Relaxed structures: SrRhSn

In SrRhSn, every Rh atom was replaced by Ir, Pt or Au. Each began in the structure of SrRhSn, and the atoms and the lattice relaxed within its symmetry.

SrRhSn (P4/nmm), relaxed in BEEF-vdW (VASP):
{"group": "P4/nmm", "origin": 2, "cell": {"a": 4.628, "c": 7.482}, "sites": [["Rh", "2a", 0.25, 0.75, 0], ["Sn", "2c", 0.25, 0.25, 0.1934], ["Sr", "2c", 0.25, 0.25, 0.6883]]}

SrRhSn (P4/nmm), relaxed in r2SCAN+SOC (our DFT code):
{"group": "P4/nmm", "origin": 2, "cell": {"a": 4.545, "c": 7.504}, "sites": [["Rh", "2a", 0.25, 0.75, 0], ["Sn", "2c", 0.25, 0.25, 0.1894], ["Sr", "2c", 0.25, 0.25, 0.6858]]}

SrRhSn (P4/nmm), relaxed in HISS (our DFT code):
{"group": "P4/nmm", "origin": 2, "cell": {"a": 4.507, "c": 7.573}, "sites": [["Rh", "2a", 0.25, 0.75, 0], ["Sn", "2c", 0.25, 0.25, 0.1844], ["Sr", "2c", 0.25, 0.25, 0.6855]]}

SrRhSn (P4/nmm), relaxed in HSE06 (our DFT code):
{"group": "P4/nmm", "origin": 2, "cell": {"a": 4.512, "c": 7.594}, "sites": [["Rh", "2a", 0.25, 0.75, 0], ["Sn", "2c", 0.25, 0.25, 0.1861], ["Sr", "2c", 0.25, 0.25, 0.6844]]}

SrRhSn (P4/nmm), relaxed in LDA (SIESTA):
{"group": "P4/nmm", "origin": 2, "cell": {"a": 4.474, "c": 7.289}, "sites": [["Rh", "2a", 0.25, 0.75, 0], ["Sn", "2c", 0.25, 0.25, 0.1978], ["Sr", "2c", 0.25, 0.25, 0.6858]]}

SrIrSn (P4/nmm), relaxed in PBEsol (our DFT code):
{"group": "P4/nmm", "origin": 2, "cell": {"a": 4.462, "c": 7.494}, "sites": [["Ir", "2a", 0.25, 0.75, 0], ["Sn", "2c", 0.25, 0.25, 0.1971], ["Sr", "2c", 0.25, 0.25, 0.6855]]}

SrIrSn (P4/nmm), relaxed in BEEF-vdW (VASP):
{"group": "P4/nmm", "origin": 2, "cell": {"a": 4.575, "c": 7.561}, "sites": [["Ir", "2a", 0.25, 0.75, 0], ["Sn", "2c", 0.25, 0.25, 0.1981], ["Sr", "2c", 0.25, 0.25, 0.6892]]}

SrIrSn (P4/nmm), relaxed in r2SCAN+SOC (our DFT code):
{"group": "P4/nmm", "origin": 2, "cell": {"a": 4.51, "c": 7.565}, "sites": [["Ir", "2a", 0.25, 0.75, 0], ["Sn", "2c", 0.25, 0.25, 0.1941], ["Sr", "2c", 0.25, 0.25, 0.6875]]}

SrIrSn (P4/nmm), relaxed in HISS (our DFT code):
{"group": "P4/nmm", "origin": 2, "cell": {"a": 4.472, "c": 7.63}, "sites": [["Ir", "2a", 0.25, 0.75, 0], ["Sn", "2c", 0.25, 0.25, 0.189], ["Sr", "2c", 0.25, 0.25, 0.6874]]}

SrIrSn (P4/nmm), relaxed in HSE06 (our DFT code):
{"group": "P4/nmm", "origin": 2, "cell": {"a": 4.483, "c": 7.636}, "sites": [["Ir", "2a", 0.25, 0.75, 0], ["Sn", "2c", 0.25, 0.25, 0.1906], ["Sr", "2c", 0.25, 0.25, 0.6864]]}

SrIrSn (P4/nmm), relaxed in LDA (SIESTA):
{"group": "P4/nmm", "origin": 2, "cell": {"a": 4.438, "c": 7.347}, "sites": [["Ir", "2a", 0.25, 0.75, 0], ["Sn", "2c", 0.25, 0.25, 0.2034], ["Sr", "2c", 0.25, 0.25, 0.6858]]}

SrPtSn (P4/nmm), unstable to distortion according to a learned potential, relaxed in PBEsol (our DFT code):
{"group": "P4/nmm", "origin": 2, "cell": {"a": 4.68, "c": 7.175}, "sites": [["Pt", "2a", 0.25, 0.75, 0], ["Sn", "2c", 0.25, 0.25, 0.1939], ["Sr", "2c", 0.25, 0.25, 0.6879]]}

SrPtSn (P4/nmm), unstable to distortion according to a learned potential, relaxed in BEEF-vdW (VASP):
{"group": "P4/nmm", "origin": 2, "cell": {"a": 4.825, "c": 7.242}, "sites": [["Pt", "2a", 0.25, 0.75, 0], ["Sn", "2c", 0.25, 0.25, 0.1948], ["Sr", "2c", 0.25, 0.25, 0.6926]]}

SrPtSn (P4/nmm), unstable to distortion according to a learned potential, relaxed in r2SCAN+SOC (our DFT code):
{"group": "P4/nmm", "origin": 2, "cell": {"a": 4.732, "c": 7.229}, "sites": [["Pt", "2a", 0.25, 0.75, 0], ["Sn", "2c", 0.25, 0.25, 0.1907], ["Sr", "2c", 0.25, 0.25, 0.6897]]}

SrPtSn (P4/nmm), unstable to distortion according to a learned potential, relaxed in HISS (our DFT code):
{"group": "P4/nmm", "origin": 2, "cell": {"a": 4.746, "c": 7.223}, "sites": [["Pt", "2a", 0.25, 0.75, 0], ["Sn", "2c", 0.25, 0.25, 0.1832], ["Sr", "2c", 0.25, 0.25, 0.6875]]}

SrPtSn (P4/nmm), unstable to distortion according to a learned potential, relaxed in HSE06 (our DFT code):
{"group": "P4/nmm", "origin": 2, "cell": {"a": 4.746, "c": 7.239}, "sites": [["Pt", "2a", 0.25, 0.75, 0], ["Sn", "2c", 0.25, 0.25, 0.1858], ["Sr", "2c", 0.25, 0.25, 0.6875]]}

SrPtSn (P4/nmm), unstable to distortion according to a learned potential, relaxed in LDA (SIESTA):
{"group": "P4/nmm", "origin": 2, "cell": {"a": 4.643, "c": 7.077}, "sites": [["Pt", "2a", 0.25, 0.75, 0], ["Sn", "2c", 0.25, 0.25, 0.1999], ["Sr", "2c", 0.25, 0.25, 0.6889]]}

SrAuSn (P4/nmm), relaxed in PBEsol (our DFT code):
{"group": "P4/nmm", "origin": 2, "cell": {"a": 4.774, "c": 7.248}, "sites": [["Au", "2a", 0.25, 0.75, 0], ["Sn", "2c", 0.25, 0.25, 0.2091], ["Sr", "2c", 0.25, 0.25, 0.6916]]}

SrAuSn (P4/nmm), relaxed in BEEF-vdW (VASP):
{"group": "P4/nmm", "origin": 2, "cell": {"a": 4.927, "c": 7.387}, "sites": [["Au", "2a", 0.25, 0.75, 0], ["Sn", "2c", 0.25, 0.25, 0.2156], ["Sr", "2c", 0.25, 0.25, 0.6981]]}

SrAuSn (P4/nmm), relaxed in r2SCAN+SOC (our DFT code):
{"group": "P4/nmm", "origin": 2, "cell": {"a": 4.831, "c": 7.287}, "sites": [["Au", "2a", 0.25, 0.75, 0], ["Sn", "2c", 0.25, 0.25, 0.2066], ["Sr", "2c", 0.25, 0.25, 0.694]]}

SrAuSn (P4/nmm), relaxed in HISS (our DFT code):
{"group": "P4/nmm", "origin": 2, "cell": {"a": 4.827, "c": 7.321}, "sites": [["Au", "2a", 0.25, 0.75, 0], ["Sn", "2c", 0.25, 0.25, 0.2047], ["Sr", "2c", 0.25, 0.25, 0.6906]]}

SrAuSn (P4/nmm), relaxed in HSE06 (our DFT code):
{"group": "P4/nmm", "origin": 2, "cell": {"a": 4.837, "c": 7.322}, "sites": [["Au", "2a", 0.25, 0.75, 0], ["Sn", "2c", 0.25, 0.25, 0.2056], ["Sr", "2c", 0.25, 0.25, 0.6905]]}

SrAuSn (P4/nmm), relaxed in LDA (SIESTA):
{"group": "P4/nmm", "origin": 2, "cell": {"a": 4.705, "c": 7.198}, "sites": [["Au", "2a", 0.25, 0.75, 0], ["Sn", "2c", 0.25, 0.25, 0.2162], ["Sr", "2c", 0.25, 0.25, 0.6925]]}

SrAuSn (P4/nmm), held on the lattice of SrRhSn, relaxed in r2SCAN (our DFT code):
{"group": "P4/nmm", "origin": 2, "cell": {"a": 4.547, "c": 7.5}, "sites": [["Au", "2a", 0.25, 0.75, 0], ["Sn", "2c", 0.25, 0.25, 0.2188], ["Sr", "2c", 0.25, 0.25, 0.6824]]}

SrAuSn (P4/nmm), held on the lattice of SrRhSn, relaxed in PBEsol (our DFT code):
{"group": "P4/nmm", "origin": 2, "cell": {"a": 4.484, "c": 7.465}, "sites": [["Au", "2a", 0.25, 0.75, 0], ["Sn", "2c", 0.25, 0.25, 0.221], ["Sr", "2c", 0.25, 0.25, 0.6799]]}

SrAuSn (P4/nmm), held on the lattice of SrRhSn, relaxed in BEEF-vdW (VASP):
{"group": "P4/nmm", "origin": 2, "cell": {"a": 4.626, "c": 7.488}, "sites": [["Au", "2a", 0.25, 0.75, 0], ["Sn", "2c", 0.25, 0.25, 0.2259], ["Sr", "2c", 0.25, 0.25, 0.6851]]}

SrAuSn (P4/nmm), held on the lattice of SrRhSn, relaxed in r2SCAN+SOC (our DFT code):
{"group": "P4/nmm", "origin": 2, "cell": {"a": 4.545, "c": 7.503}, "sites": [["Au", "2a", 0.25, 0.75, 0], ["Sn", "2c", 0.25, 0.25, 0.2179], ["Sr", "2c", 0.25, 0.25, 0.683]]}

SrAuSn (P4/nmm), held on the lattice of SrRhSn, relaxed in HISS (our DFT code):
{"group": "P4/nmm", "origin": 2, "cell": {"a": 4.508, "c": 7.572}, "sites": [["Au", "2a", 0.25, 0.75, 0], ["Sn", "2c", 0.25, 0.25, 0.2171], ["Sr", "2c", 0.25, 0.25, 0.6792]]}

SrAuSn (P4/nmm), held on the lattice of SrRhSn, relaxed in HSE06 (our DFT code):
{"group": "P4/nmm", "origin": 2, "cell": {"a": 4.512, "c": 7.595}, "sites": [["Au", "2a", 0.25, 0.75, 0], ["Sn", "2c", 0.25, 0.25, 0.2178], ["Sr", "2c", 0.25, 0.25, 0.6792]]}

SrAuSn (P4/nmm), held on the lattice of SrRhSn, relaxed in LDA (SIESTA):
{"group": "P4/nmm", "origin": 2, "cell": {"a": 4.473, "c": 7.292}, "sites": [["Au", "2a", 0.25, 0.75, 0], ["Sn", "2c", 0.25, 0.25, 0.2267], ["Sr", "2c", 0.25, 0.25, 0.6828]]}
